Relaxed point defects in TaMoN2 (P-6m2)

Each is one defect in a periodic cell, named by the atoms that it adds and removes. Nearby atoms may have rearranged, and its site needn't be the most stable one. Unless it was free, the lattice is the bulk crystal's, which may come from another functional.

One N vacancy (Mo24N47Ta24), relaxed in r2SCAN:
95
Lattice="-8.7344 -5.0428 0 8.7344 -5.0428 0 0 0 11.388" pbc="T T T"
N -1.455 -7.566 0
N 1.455 -7.566 0
N -5.825 -5.042 0
N -2.911 -5.043 0
N 0 -5.047 0
N 2.911 -5.043 0
N 5.825 -5.042 0
N -4.364 -2.519 0
N -1.454 -2.52 0
N 1.454 -2.52 0
N 4.364 -2.519 0
N 0 0 0
Ta -4.37 -5.882 1.449
Ta -1.455 -5.887 1.449
Ta 1.455 -5.887 1.449
Ta 4.37 -5.882 1.449
Ta -2.909 -3.36 1.449
Ta 2.909 -3.36 1.449
Ta 0 -8.407 1.454
Ta -5.82 -3.36 1.451
Ta 0 -3.365 1.451
Ta 5.82 -3.36 1.451
Ta -1.453 -0.839 1.454
Ta 1.453 -0.839 1.454
N -1.468 -7.57 2.87
N 1.468 -7.57 2.87
N 0 -5.051 2.872
N -5.822 -5.029 2.87
N -2.911 -5.043 2.869
N 2.911 -5.043 2.869
N 5.822 -5.029 2.87
N -4.36 -2.517 2.872
N -1.444 -2.529 2.87
N 1.444 -2.529 2.87
N 4.36 -2.517 2.872
N 0 0 2.93
Mo 0 -8.415 4.314
Mo -4.355 -5.872 4.303
Mo -1.471 -5.878 4.303
Mo 1.471 -5.878 4.303
Mo 4.355 -5.872 4.303
Mo -5.835 -3.369 4.306
Mo -2.908 -3.378 4.303
Mo 2.908 -3.378 4.303
Mo 5.835 -3.369 4.306
Mo 0 -3.348 4.306
Mo -1.447 -0.835 4.314
Mo 1.447 -0.835 4.314
N -1.418 -7.57 5.694
N 1.418 -7.57 5.694
N -5.846 -5.072 5.694
N 5.846 -5.072 5.694
N -2.911 -5.043 5.694
N 0 -5.024 5.694
N 2.911 -5.043 5.694
N -4.384 -2.531 5.694
N -1.47 -2.486 5.694
N 1.47 -2.486 5.694
N 4.384 -2.531 5.694
Mo 0 -8.415 7.074
Mo -4.355 -5.872 7.085
Mo -1.471 -5.878 7.085
Mo 1.471 -5.878 7.085
Mo 4.355 -5.872 7.085
Mo -5.835 -3.369 7.082
Mo -2.908 -3.378 7.085
Mo 2.908 -3.378 7.085
Mo 5.835 -3.369 7.082
Mo 0 -3.348 7.082
Mo -1.447 -0.835 7.074
Mo 1.447 -0.835 7.074
N -1.468 -7.57 8.518
N 1.468 -7.57 8.518
N 0 -5.051 8.516
N -5.822 -5.029 8.518
N -2.911 -5.043 8.519
N 2.911 -5.043 8.519
N 5.822 -5.029 8.518
N -4.36 -2.517 8.516
N -1.444 -2.529 8.518
N 1.444 -2.529 8.518
N 4.36 -2.517 8.516
N 0 0 8.458
Ta 0 -8.407 9.934
Ta -4.37 -5.882 9.939
Ta -1.455 -5.887 9.939
Ta 1.455 -5.887 9.939
Ta 4.37 -5.882 9.939
Ta -5.82 -3.36 9.937
Ta -2.909 -3.36 9.939
Ta 0 -3.365 9.937
Ta 2.909 -3.36 9.939
Ta 5.82 -3.36 9.937
Ta -1.453 -0.839 9.934
Ta 1.453 -0.839 9.934
